Relaxed surfaces of K2SnO3 (Pnma)

Miller indices refer to the conventional cell with roughly a = 5.7 Å, b = 10.3 Å, c = 7.1 Å. A slab's termination, or an adsorbate's site, needn't be the most stable one. Unless it was free, the lattice is the bulk crystal's, which may come from another functional.

A (010) slab (8 K, 12 O and 4 Sn atoms), relaxed in r2SCAN:
24
Lattice="5.7554 0 0 0 7.0411 0 0 0 24.0766" pbc="T T F"
K 4.557 0.61 7.846
K 1.679 2.911 7.846
O 0.097 4.978 8.193
O 2.975 5.584 8.193
O 0.981 0.793 9.365
O 3.858 2.727 9.365
Sn 4.266 4.627 9.456
Sn 1.388 5.934 9.456
O 2.781 5.285 10.826
O 5.658 5.276 10.826
K 4.411 0.793 11.126
K 1.533 2.728 11.126
K 4.222 4.313 12.951
K 1.344 6.248 12.951
O 0.097 1.765 13.251
O 2.975 1.756 13.251
Sn 4.367 1.107 14.62
Sn 1.489 2.414 14.62
O 1.897 4.314 14.711
O 4.775 6.248 14.711
O 2.78 1.457 15.883
O 5.658 2.063 15.883
K 4.077 4.13 16.23
K 1.199 6.431 16.23

A (011) slab (16 K, 24 O and 8 Sn atoms), relaxed in r2SCAN:
48
Lattice="5.7554 0 0 0 12.5059 0 0 0 26.8993" pbc="T T F"
K 4.247 3.241 7.878
K 4.386 9.494 7.878
O 4.633 5.529 8.684
O 4 11.782 8.684
O 5.71 2.037 9.616
K 1.342 4.557 9.63
O 2.923 8.29 9.616
K 1.536 10.81 9.63
O 2.882 2.219 9.856
O 5.751 8.472 9.856
Sn 4.237 0.644 10.028
Sn 4.396 6.897 10.028
Sn 1.356 1.46 11.013
Sn 1.522 7.713 11.013
O 2.92 6.202 11.296
O 5.713 12.455 11.296
O 2.819 0.068 11.437
O 0.059 6.321 11.437
K 4.371 3.901 11.753
K 4.262 10.154 11.753
O 1.045 2.67 12.492
O 1.832 8.923 12.492
K 1.528 5.085 13.356
K 1.35 11.338 13.356
K 4.406 1.168 13.543
K 4.227 7.421 13.543
O 3.923 3.583 14.407
O 4.71 9.836 14.407
K 1.494 2.352 15.146
K 1.384 8.605 15.146
O 5.697 6.185 15.462
O 2.936 12.438 15.462
O 0.043 0.051 15.603
O 2.835 6.304 15.603
Sn 4.234 4.793 15.886
Sn 4.399 11.046 15.886
Sn 1.36 5.609 16.872
Sn 1.518 11.862 16.872
O 0.005 4.034 17.044
O 2.873 10.287 17.044
K 4.22 1.696 17.269
O 2.832 4.216 17.284
K 4.413 7.949 17.269
O 0.046 10.469 17.284
O 1.755 0.724 18.215
O 1.123 6.977 18.215
K 1.369 3.012 19.021
K 1.509 9.265 19.021

A (110) slab (24 K, 36 O and 12 Sn atoms), relaxed in r2SCAN with the first 26 atoms held:
72
Lattice="7.0411 0 0 0 11.8299 0 0 0 29.9269" pbc="T T F"
K 0.8 11.689 12.09
K 4.321 1.541 12.808
K 2.72 7.363 12.975
O 1.592 4.806 13.137
O 5.113 10.762 13.063
O 0.759 9.124 13.254
Sn 5.914 8.923 13.615
Sn 1.128 2.907 13.798
O 6.282 2.706 14.159
O 1.928 1.068 14.35
O 5.449 7.024 14.275
K 4.321 4.467 14.438
K 2.72 10.289 14.604
K 6.241 0.141 15.323
K 0.8 5.963 15.489
O 5.449 9.362 15.577
O 1.928 3.406 15.652
O 2.762 7.724 15.768
Sn 4.648 7.523 16.129
Sn 2.393 1.507 16.312
O 4.28 1.306 16.673
O 5.113 5.624 16.79
O 1.592 11.498 16.864
K 6.241 3.067 16.952
K 0.8 8.889 17.119
K 4.321 10.571 17.837
K 4.467 3.831 7.616
K 2.585 9.722 7.665
O 2.196 7.094 7.886
O 4.899 1.331 7.959
O 0.741 11.328 8.349
Sn 5.927 11.683 8.651
O 6.364 5.344 8.82
Sn 1.219 5.73 8.816
O 5.025 9.909 9.058
O 2.186 3.982 9.224
K 2.548 1.113 9.346
K 4.51 7.217 9.265
K 6.231 2.909 10.257
K 0.81 8.916 10.402
O 5.647 0.225 10.642
O 1.692 6.188 10.744
O 2.718 10.576 10.911
Sn 4.608 10.327 11.097
Sn 2.411 4.317 11.283
O 4.302 4.18 11.65
O 5.193 8.444 11.684
O 1.568 2.508 11.784
K 6.277 5.882 11.977
K 2.757 4.548 17.949
O 5.088 7.922 18.143
O 1.672 1.986 18.243
O 0.781 6.25 18.277
Sn 5.931 6.112 18.644
Sn 1.088 0.103 18.829
O 6.239 11.683 19.015
O 5.213 4.242 19.183
O 2.126 10.205 19.285
K 4.331 1.514 19.525
K 2.711 7.521 19.67
K 6.068 9.317 20.58
K 0.99 3.213 20.662
O 5.706 6.448 20.703
O 1.505 0.521 20.869
Sn 4.739 4.699 21.111
O 2.844 5.086 21.107
Sn 2.406 10.577 21.276
O 4.262 10.931 21.578
O 5.717 3.336 22.041
O 1.378 9.099 21.968
K 6.105 0.708 22.262
K 0.947 6.599 22.311

A (120) slab (24 K, 36 O and 12 Sn atoms), relaxed in r2SCAN with the first 30 atoms held:
72
Lattice="7.0411 0 0 0 15.47 0 0 0 27.1072" pbc="T T F"
Sn 5.914 1.563 11.561
O 5.113 3.482 11.637
O 1.592 7.224 11.625
O 5.449 15.023 11.568
Sn 2.393 9.143 11.701
O 1.928 11.153 11.694
O 4.28 8.835 11.977
K 4.321 6.032 12.244
K 0.8 13.625 12.371
K 6.241 10.41 12.813
K 2.72 2.533 12.941
O 2.762 15.199 13.208
O 1.928 5.083 13.548
O 5.113 12.881 13.491
Sn 4.648 14.892 13.484
O 5.449 1.34 13.559
Sn 1.128 7.002 13.623
O 1.592 9.012 13.616
O 6.282 6.694 13.899
K 6.241 3.89 14.167
K 2.72 11.483 14.294
K 4.321 8.269 14.736
K 0.8 0.392 14.863
O 0.759 13.058 15.13
O 5.449 10.74 15.414
Sn 5.914 12.751 15.406
O 1.592 2.942 15.47
Sn 2.393 4.86 15.546
O 1.928 6.871 15.539
O 5.113 14.669 15.482
O 1.461 15.281 7.688
O 1.723 11.635 7.796
K 4.531 10.95 7.935
Sn 2.223 13.569 8.091
K 1.012 2.23 8.432
O 4.117 13.423 8.41
K 6.13 14.816 8.823
K 2.818 6.761 9.119
O 2.695 4.03 9.413
O 5.262 1.883 9.527
O 5.455 5.513 9.48
Sn 4.586 3.783 9.714
O 1.981 9.33 9.695
Sn 1.125 11.22 9.734
O 6.277 10.823 9.941
O 1.404 13.272 9.927
K 6.268 8.128 10.244
K 2.749 0.237 10.467
K 4.36 12.456 10.921
K 0.705 4.643 11.019
O 0.766 1.851 11.311
O 4.287 4.573 15.796
K 4.226 1.781 16.088
K 0.839 9.437 16.186
K 6.269 6.187 16.64
K 2.748 13.765 16.864
O 4.925 8.621 17.18
O 2.757 11.071 17.166
Sn 1.066 2.64 17.393
Sn 4.646 10.673 17.373
O 5.501 12.564 17.413
O 1.934 0.911 17.627
O 1.741 4.54 17.58
O 6.216 2.394 17.694
K 6.338 15.133 17.988
K 2.61 7.078 18.284
K 4.533 4.194 18.675
O 0.597 8.471 18.697
Sn 5.744 8.325 19.016
K 1.011 10.944 19.172
O 5.243 10.259 19.311
O 4.982 6.613 19.419
